Relaxed structures: Fr8HfZrTe8

In Fr8HfZrTe8, every Hf atom was replaced by Ti or Sn. Each began in the structure of Fr8HfZrTe8, and the atoms and the lattice relaxed within its symmetry.

Fr8ZrTiTe8 (Amm2), relaxed in PBEsol (VASP):
{"group": "Amm2", "cell": {"a": 10.886, "b": 10.883, "c": 15.303}, "sites": [["Fr", "4c", 0.2002, 0, 0.3581], ["Fr", "4c", 0.3037, 0, 0.8572], ["Fr", "4d", 0, 0.1968, 0.6404], ["Fr", "4e", 0.5, 0.1995, 0.1442], ["Te", "4c", 0.203, 0, 0.1038], ["Te", "4c", 0.3058, 0, 0.6013], ["Te", "4d", 0, 0.2026, 0.8934], ["Te", "4e", 0.5, 0.1945, 0.4015], ["Ti", "2b", 0.5, 0, 0.5012], ["Zr", "2a", 0, 0, 0.9989]]}

Fr8ZrTiTe8 (Amm2), relaxed in r2SCAN (VASP):
{"group": "Amm2", "cell": {"a": 11.1, "b": 11.098, "c": 15.582}, "sites": [["Fr", "4c", 0.1992, 0, 0.3577], ["Fr", "4c", 0.3055, 0, 0.8569], ["Fr", "4d", 0, 0.1952, 0.6404], ["Fr", "4e", 0.5, 0.1985, 0.1449], ["Te", "4c", 0.2004, 0, 0.1025], ["Te", "4c", 0.308, 0, 0.6007], ["Te", "4d", 0, 0.2001, 0.8942], ["Te", "4e", 0.5, 0.1922, 0.4027], ["Ti", "2b", 0.5, 0, 0.5013], ["Zr", "2a", 0, 0, 0.9986]]}

Fr8ZrSnTe8 (Amm2), relaxed in PBEsol (VASP):
{"group": "Amm2", "cell": {"a": 10.947, "b": 10.941, "c": 15.386}, "sites": [["Fr", "4c", 0.2022, 0, 0.3597], ["Fr", "4c", 0.3008, 0, 0.8602], ["Fr", "4d", 0, 0.2002, 0.6418], ["Fr", "4e", 0.5, 0.2011, 0.1383], ["Sn", "2b", 0.5, 0, 0.4997], ["Te", "4c", 0.2015, 0, 0.1052], ["Te", "4c", 0.2979, 0, 0.607], ["Te", "4d", 0, 0.2018, 0.8954], ["Te", "4e", 0.5, 0.2021, 0.3925], ["Zr", "2a", 0, 0, 0.0002]]}

Fr8ZrSnTe8 (Amm2), relaxed in r2SCAN (VASP):
{"group": "Amm2", "cell": {"a": 11.167, "b": 11.161, "c": 15.655}, "sites": [["Fr", "4c", 0.201, 0, 0.3596], ["Fr", "4c", 0.3026, 0, 0.8599], ["Fr", "4d", 0, 0.1986, 0.6421], ["Fr", "4e", 0.5, 0.1997, 0.1384], ["Sn", "2b", 0.5, 0, 0.4998], ["Te", "4c", 0.199, 0, 0.1041], ["Te", "4c", 0.301, 0, 0.6056], ["Te", "4d", 0, 0.1993, 0.8963], ["Te", "4e", 0.5, 0.199, 0.394], ["Zr", "2a", 0, 0, 0.0001]]}
